Relaxed surfaces of TaY5N6 (C2/m)

Miller indices refer to the conventional cell with roughly a = 5.8 Å, b = 10.1 Å, c = 5.8 Å, beta = 109.5°. A slab's termination, or an adsorbate's site, needn't be the most stable one. Unless it was free, the lattice is the bulk crystal's, which may come from another functional.

A (131) slab (30 N, 5 Ta and 25 Y atoms), relaxed in PBEsol:
60
Lattice="7.4965 0 0 2.9943 9.0019 0 0 0 25.1091" pbc="T T F"
N 6.39 0.388 7.801
Y 4.113 1.157 7.833
N 8.087 4.801 7.841
Y 8.623 7.096 7.841
N 1.927 2.078 7.853
Y 7.18 2.643 7.879
N 4.647 3.457 7.862
Y 5.555 5.617 7.855
N 3.318 6.199 7.878
Y 4.122 8.618 7.854
N 6.354 7.867 8.006
Ta 2.614 4.128 8.101
N 4.089 0.992 10.13
N 2.623 4.125 10.058
N 5.645 5.755 10.128
N 8.468 7.173 10.133
N 4.25 8.58 10.112
Y 6.369 0.371 10.192
Y 1.86 1.841 10.233
Y 4.906 3.36 10.229
Y 7.831 4.892 10.23
Ta 6.381 7.875 10.184
N 7.122 2.627 10.261
Y 3.368 6.409 10.252
N 6.376 7.876 12.37
N 6.407 0.528 12.544
Y 4.116 1.124 12.534
N 1.737 1.926 12.556
Ta 7.12 2.627 12.555
N 5.006 3.327 12.553
Y 2.628 4.129 12.575
N 7.833 4.725 12.565
Y 5.614 5.632 12.553
Y 8.617 7.128 12.555
Y 4.124 8.623 12.556
N 3.362 6.379 12.739
N 7.118 2.627 14.849
Y 6.408 0.362 14.879
Y 1.838 1.893 14.88
Y 4.884 3.413 14.876
Y 7.871 4.882 14.917
Ta 3.357 6.381 14.925
Y 6.37 7.846 14.857
N 2.654 4.262 14.979
N 5.488 5.675 14.997
N 8.766 7.083 14.977
N 4.093 8.5 14.982
N 4.12 1.128 15.051
Ta 4.129 1.126 17.008
N 3.383 6.389 17.103
N 2.096 1.796 17.247
Y 7.06 2.61 17.23
N 6.419 8.057 17.231
N 6.153 0.452 17.269
N 4.816 3.176 17.256
Y 2.63 4.096 17.276
N 7.85 4.865 17.308
Y 5.616 5.637 17.255
Y 8.611 7.159 17.268
Y 4.183 8.638 17.254

A (131) slab with N2TaY beyond the crystal's formula (56 N, 10 Ta and 46 Y atoms), relaxed in PBEsol:
112
Lattice="10.065 0 0 -3.3584 13.4094 0 0 0 25.1091" pbc="T T F"
N 0.887 0.858 7.799
N 4.307 0.942 7.832
Y 2.456 2.534 7.8
N 7.311 3.771 7.83
Y -0.704 6.06 7.771
Y 2.37 9.269 7.78
Y 6.046 9.26 7.779
N 0.75 10.8 7.845
N 7.44 0.846 7.897
Y 9.211 2.518 7.853
N 0.604 7.86 7.895
N 7.844 7.854 7.887
N -2.417 10.821 7.858
Y -0.825 12.573 7.884
Y 2.506 12.559 7.864
Y 5.865 12.562 7.87
N 4.213 10.867 8.013
Ta 6.065 2.31 8.101
N 0.748 4.129 8.079
Ta -0.825 9.278 8.15
N -0.733 5.814 10.042
N 5.897 2.484 10.059
N 2.421 2.651 10.092
Ta 0.89 4.248 10.072
Y 7.531 4.238 10.123
N -0.832 9.231 10.115
N 2.637 9.298 10.1
N 5.763 9.279 10.092
N 2.622 12.471 10.136
N 5.787 12.469 10.125
Y 4.157 0.847 10.208
Y 0.836 0.858 10.208
N 9.302 2.614 10.152
Y 4.177 4.274 10.204
Y 0.922 7.511 10.185
Y 4.186 7.483 10.232
Y 7.481 7.51 10.161
Ta 4.191 10.814 10.15
Y 7.589 0.777 10.299
N 2.41 5.726 10.263
Y -2.535 10.938 10.255
Y 0.867 10.942 10.258
N -0.84 12.587 10.272
N 5.854 5.875 10.464
N 0.835 4.19 12.425
N 4.184 10.884 12.379
N 4.082 0.738 12.534
N 0.952 0.754 12.536
Y 2.516 2.541 12.536
Y 9.227 2.536 12.542
N 4.293 4.286 12.534
Y -0.821 5.874 12.498
N 4.293 7.454 12.544
Y 5.87 9.219 12.538
Y 2.52 12.571 12.546
Y 5.872 2.514 12.571
N 7.45 4.279 12.565
Y 2.498 5.859 12.611
Ta 5.871 5.867 12.555
N 7.449 7.448 12.575
Y -0.839 9.192 12.573
Y 2.516 9.197 12.567
N -2.405 10.995 12.575
N 0.725 10.979 12.573
Ta -0.841 12.571 12.555
Y 5.863 12.571 12.563
N 7.558 0.85 12.73
N 0.842 7.544 12.684
N 5.889 5.858 14.645
N -0.733 6.008 14.846
Y 4.153 10.956 14.811
N -0.841 12.556 14.837
Y 0.81 0.792 14.852
Y 4.212 0.795 14.854
Y 0.755 4.222 14.924
Y 4.261 4.224 14.948
Y 7.556 4.251 14.877
Y 7.565 7.459 14.905
Y -2.48 10.887 14.901
Y 0.841 10.875 14.901
Ta 7.551 0.919 14.959
N 9.105 2.435 15.009
N 2.509 2.502 14.994
N 5.979 2.455 15.017
Ta 0.787 7.485 15.037
Y 4.211 7.496 14.986
N -0.744 9.083 15.017
N 2.44 9.119 14.958
N 2.597 12.674 14.984
N 5.762 12.672 14.973
N 2.41 5.919 15.067
N 5.845 9.249 15.05
Ta 2.502 2.455 16.959
N 0.929 7.605 17.03
Ta 5.677 9.423 17.008
N 7.529 0.866 17.096
N 1.073 3.874 17.214
N 3.898 3.88 17.222
N 4.302 10.887 17.212
Y -0.857 12.57 17.225
Y 2.518 12.58 17.239
Y 5.878 12.584 17.245
N 0.927 0.933 17.264
N 4.094 0.912 17.251
Y 5.696 2.474 17.331
Y 9.372 2.464 17.329
Y 2.381 5.673 17.338
N 4.431 7.962 17.279
Y -0.779 9.2 17.309
Y 2.531 9.215 17.256
N -2.63 10.791 17.277
N 0.79 10.875 17.31

A (131) slab with N8Y8 beyond the crystal's formula (56 N, 8 Ta and 48 Y atoms), relaxed in PBEsol:
112
Lattice="9.4869 0 0 -4.7322 14.2267 0 0 0 25.1091" pbc="T T F"
N 4.745 0.947 7.844
N -0.015 1.151 7.804
Y 7.058 1.173 7.841
Y 0.094 3.392 7.77
Y 4.641 3.698 7.782
Y 7.094 5.972 7.785
N -2.585 8.288 7.839
Y 4.784 8.258 7.775
Y -2.24 10.594 7.783
Y 2.28 10.852 7.789
Y 2.43 1.106 7.857
N 2.357 3.32 7.879
N 4.972 5.948 7.859
N 0.035 11.078 7.885
N -2.162 12.998 7.888
N 2.24 13.047 7.903
Y 4.785 13.012 7.857
N 7.12 3.551 8.017
N 4.725 10.689 8.009
Ta -0.032 13.073 8.14
N 7.112 1.345 10.13
N -0.122 3.564 10.082
Y 2.364 3.607 10.135
N 4.869 3.606 10.084
Ta 7.14 3.589 10.105
N 7.157 5.779 10.101
Y 4.712 5.955 10.15
Y -2.329 8.274 10.128
N 4.712 8.455 10.112
N -2.473 10.619 10.075
Ta 4.705 10.622 10.112
N 2.509 10.671 10.095
N 4.75 12.889 10.121
N 0.002 13.044 10.108
Y -0.002 1.174 10.206
Y 4.742 1.256 10.231
Y 0.063 5.963 10.245
Y 2.332 8.253 10.243
Y 0.029 10.585 10.172
Y -2.4 13.011 10.23
N 2.372 1.173 10.328
N 2.363 5.964 10.347
Y 2.412 13.064 10.258
N 0.014 8.284 10.471
N 7.124 3.563 12.357
N 4.751 10.656 12.36
N 0.159 1.198 12.549
N 2.378 3.379 12.539
Y 0.001 3.562 12.53
Y 4.758 3.583 12.541
Y 7.109 5.925 12.542
N -0.004 6.065 12.546
N 2.255 8.304 12.548
Y -2.379 10.662 12.485
Ta 2.374 1.186 12.555
N 4.588 1.175 12.56
Y 7.117 1.186 12.555
Y 2.394 5.937 12.625
N -2.24 8.295 12.561
Ta 0.008 8.3 12.555
Y 4.751 8.3 12.555
N 0.019 10.535 12.563
Y 2.393 10.675 12.567
Y 0.014 13.038 12.579
Y 4.744 13.016 12.568
N -2.363 13.221 12.57
N 4.751 5.944 12.749
N 2.378 13.037 12.752
N 0.001 8.316 14.638
N 2.375 1.2 14.781
N -2.348 10.636 14.762
Y 0.005 1.116 14.878
Y 4.749 1.199 14.903
Y 7.089 3.535 14.851
Y 2.415 3.589 14.879
Y -0.014 6.015 14.937
Y -2.317 8.346 14.866
Y -0.048 10.637 14.864
N 7.122 1.028 14.979
N 0.013 3.555 15.001
N 4.751 3.711 14.988
N 6.993 5.929 15.014
N 2.488 5.98 15.034
Ta 4.796 5.978 14.997
N 4.79 8.145 14.997
Y 2.344 8.325 14.981
Y 4.79 10.645 14.959
N 2.344 10.82 15.008
Y -2.349 12.992 14.974
N 0.137 13.035 15.027
Ta 2.362 13.01 15.004
N 4.633 12.994 15.025
Ta 0.047 3.527 16.969
N 4.777 5.91 17.1
N 2.382 13.049 17.092
N 2.177 3.601 17.221
N 7.261 3.553 17.206
N -0.02 5.521 17.224
N 4.53 10.652 17.25
N -2.342 13.279 17.23
N 4.762 1.222 17.305
Y 7.176 1.2 17.268
Y 2.317 1.267 17.252
N 0.002 1.426 17.265
Y 4.717 3.588 17.252
Y 7.222 5.748 17.32
Y 2.255 6.005 17.326
N 2.6 8.312 17.27
Y 4.718 8.342 17.334
Y 2.408 10.627 17.324
Y 4.861 12.901 17.327
Y -0.079 13.208 17.339
